Relaxed surfaces of MgN4NbWAl (P3m1)

Miller indices refer to the conventional cell with roughly a = 3.0 Å, c = 10.5 Å. A slab's termination, or an adsorbate's site, needn't be the most stable one. Unless it was free, the lattice is the bulk crystal's, which may come from another functional.

A (0001) slab (2 Al, 2 Mg, 8 N, 2 Nb and 2 W atoms), relaxed in r2SCAN with the first 6 atoms held:
16
Lattice="2.96 0 0 0 5.1268 0 0 0 25.5669" pbc="T T F"
N 0 0 11.461
N 1.48 2.563 11.461
W 0 1.709 12.797
W 1.48 4.272 12.797
N 0 0 14.019
N 1.48 2.563 14.019
Mg 1.48 0.864 7.518
N 0 0.006 8.622
N 1.48 2.496 8.735
Nb 0 1.723 9.949
Nb 1.48 4.235 9.875
Al 1.48 2.51 15.838
Al 0 0.031 15.973
N 0 1.745 16.554
N 1.48 4.204 16.66
Mg 0 3.305 17.914

A (0001) slab (1 Al, 1 Mg, 4 N, 1 Nb and 1 W atoms), relaxed in r2SCAN with the first 4 atoms held:
8
Lattice="2.96 0 0 -1.48 2.5634 0 0 0 24.0182" pbc="T T F"
Nb 0 1.709 9.939
N 0 0 11.461
W 0 1.709 12.797
N 0 0 14.019
Mg 1.48 0.854 7.396
N 0 0 8.596
Al 0 0 16.017
N 0 1.709 16.416

A (01-11) slab (5 Al, 5 Mg, 20 N, 5 Nb and 5 W atoms), relaxed in r2SCAN with the first 14 atoms held:
40
Lattice="2.96 0 0 -1.48 11.0873 0 0 0 26.9572" pbc="T T F"
W 0 6.143 11.425
N 1.48 1.869 11.562
Nb 0 3.363 12.085
Al 0 9.523 12.378
N 0 7.727 12.805
N 1.48 10.463 13.033
N 0 5.239 13.396
Mg 1.48 1.081 13.506
W 1.48 6.736 13.919
N 0 2.462 14.056
Nb 1.48 3.955 14.579
Al 1.48 10.116 14.872
N 1.48 8.32 15.299
N 0 11.056 15.527
Al 0 8.231 7.604
N 0 6.489 7.889
N 1.48 9.261 7.965
Mg 0 11.027 8.478
N 0 4.068 8.689
N 0 1.261 9.012
W 1.48 5.529 8.961
Nb 1.48 2.745 9.554
Al 1.48 8.919 9.895
N 1.48 7.121 10.31
N 0 9.855 10.512
N 1.48 4.645 10.949
Mg 0 0.496 10.989
N 1.48 5.829 15.854
Mg 0 1.625 16.045
W 0 7.329 16.367
N 1.48 3.106 16.575
Nb 0 4.549 17.037
Al 0 10.798 17.511
N 0 8.91 17.813
N 0 0.71 18.024
N 0 6.389 18.265
Mg 1.48 2.184 18.585
W 1.48 7.817 18.746
N 0 3.763 19.167
Nb 1.48 5.159 19.441

A (01-12) slab (5 Al, 5 Mg, 20 N, 5 Nb and 5 W atoms), relaxed in r2SCAN with the first 15 atoms held:
40
Lattice="2.96 0 0 0 11.9433 0 0 0 26.1295" pbc="T T F"
N 1.48 4.863 11.595
W 0 6.437 11.794
Al 0 9.941 12.02
N 1.48 10.997 12.464
Mg 0 0.82 12.571
N 1.48 2.285 12.821
N 0 8.274 12.813
Nb 0 3.855 13.021
N 0 5.964 13.911
W 1.48 7.537 14.109
Al 1.48 11.041 14.336
N 0 0.154 14.78
Mg 1.48 1.92 14.887
N 0 3.386 15.136
N 1.48 9.374 15.128
Al 0 7.69 7.591
N 1.48 8.774 7.748
Mg 0 10.657 7.856
N 1.48 0.147 8.076
N 0 6.034 8.234
Nb 0 1.692 8.481
N 0 3.701 9.375
W 1.48 5.303 9.451
Al 1.48 8.833 9.701
N 0 9.895 10.111
Mg 1.48 11.654 10.218
N 0 1.181 10.469
N 1.48 7.154 10.485
Nb 1.48 2.785 10.736
Nb 1.48 4.938 15.326
N 1.48 7.027 16.176
W 0 8.611 16.367
Al 0 0.307 16.765
N 1.48 1.388 17.059
Mg 0 2.929 17.298
N 0 10.457 17.462
N 1.48 4.605 17.557
Nb 0 6.047 17.572
N 0 8.046 18.393
W 1.48 9.479 18.548

A (01-13) slab (10 Al, 10 Mg, 40 N, 10 Nb and 10 W atoms), relaxed in r2SCAN with the first 24 atoms held:
80
Lattice="5.92 0 0 -1.48 13.2475 0 0 0 25.2164" pbc="T T F"
N 1.48 11.072 10.745
N 4.44 11.072 10.745
W 0 6.464 10.882
W 2.96 6.464 10.882
N 1.48 4.881 10.962
N 4.44 4.881 10.962
N 0 8.451 11.565
N 2.96 8.451 11.565
Nb 0 4.137 12.541
Nb 2.96 4.137 12.541
Mg 0 1.07 12.629
Mg 2.96 1.07 12.629
N 1.48 2.556 12.619
N 4.44 2.556 12.619
Al 1.48 11.442 12.58
Al 4.44 11.442 12.58
N 0 12.56 12.833
N 2.96 12.56 12.833
N 0 6.369 13.049
N 2.96 6.369 13.049
W 1.48 7.952 12.969
W 4.44 7.952 12.969
N 1.48 9.939 13.652
N 4.44 9.939 13.652
N -0.015 5.435 7.596
N 2.954 12.899 8.286
Al 1.505 8.425 8.442
Al 4.415 8.425 8.44
Mg 1.492 11.41 8.357
Mg 4.425 11.413 8.358
N 0.001 12.85 8.373
Nb 0.055 1.208 8.468
Nb 2.9 1.21 8.451
N 0 9.512 8.547
N 2.96 9.573 8.59
W 1.426 4.978 8.807
W 4.506 4.995 8.808
N 2.958 3.415 8.879
N 0.014 3.301 9.022
N 1.485 6.965 9.504
N 4.435 6.973 9.513
N 0.008 1.062 10.501
N 2.957 1.068 10.485
Nb 1.49 2.688 10.473
Nb 4.436 2.697 10.463
Al 0 9.938 10.467
Al 2.96 9.951 10.49
Mg 0.001 12.797 10.549
Mg 2.96 12.825 10.51
N 0.002 4.109 14.737
N 2.958 4.112 14.735
Nb 1.48 5.642 14.655
Nb 4.441 5.639 14.651
Al 0.004 12.983 14.704
Al 2.956 12.982 14.703
Mg 1.499 2.556 14.811
Mg 4.421 2.558 14.813
N 0 0.839 14.954
N 2.96 0.827 14.972
W 0.012 9.416 15.013
W 2.947 9.416 15.013
N 1.48 7.836 15.126
N 4.44 7.825 15.128
N 0.003 11.382 15.609
N 2.956 11.382 15.609
Nb -0.023 7.176 16.687
Nb 2.983 7.168 16.686
Al -0.001 1.348 16.844
N 1.481 5.714 16.917
N 4.44 5.694 16.89
W 4.439 10.795 16.933
Al 2.96 1.211 16.974
N 1.492 2.399 17.02
N 4.428 2.401 17.021
Mg 0.005 4.047 16.966
Mg 2.957 4.007 16.963
W 1.48 10.952 16.989
N -0.035 9.375 17.116
N 2.995 9.374 17.114
N 1.479 12.64 17.698

A (0001) slab (3 Al, 3 Mg, 12 N, 3 Nb and 3 W atoms), relaxed in r2SCAN with the first 9 atoms held:
24
Lattice="5.1268 0 0 2.5634 4.44 0 0 0 25.5669" pbc="T T F"
N 0 0 11.461
N 2.563 1.48 11.461
N 5.127 2.96 11.461
W 1.709 0 12.797
W 4.272 1.48 12.797
W 1.709 2.96 12.797
N 0 0 14.019
N 2.563 1.48 14.019
N 5.127 2.96 14.019
Mg 3.418 0 7.519
Mg 0.854 1.48 7.519
N 5.11 0.029 8.657
N 2.546 1.451 8.657
N 5.161 2.96 8.657
Nb 4.256 1.509 9.936
Nb 1.743 2.96 9.936
Nb 4.256 4.411 9.936
Al 5.088 0.067 15.928
Al 2.525 1.413 15.928
Al 5.204 2.96 15.928
N 4.241 1.534 16.573
N 1.771 2.96 16.573
N 4.241 4.386 16.573
Mg 3.418 2.96 17.739
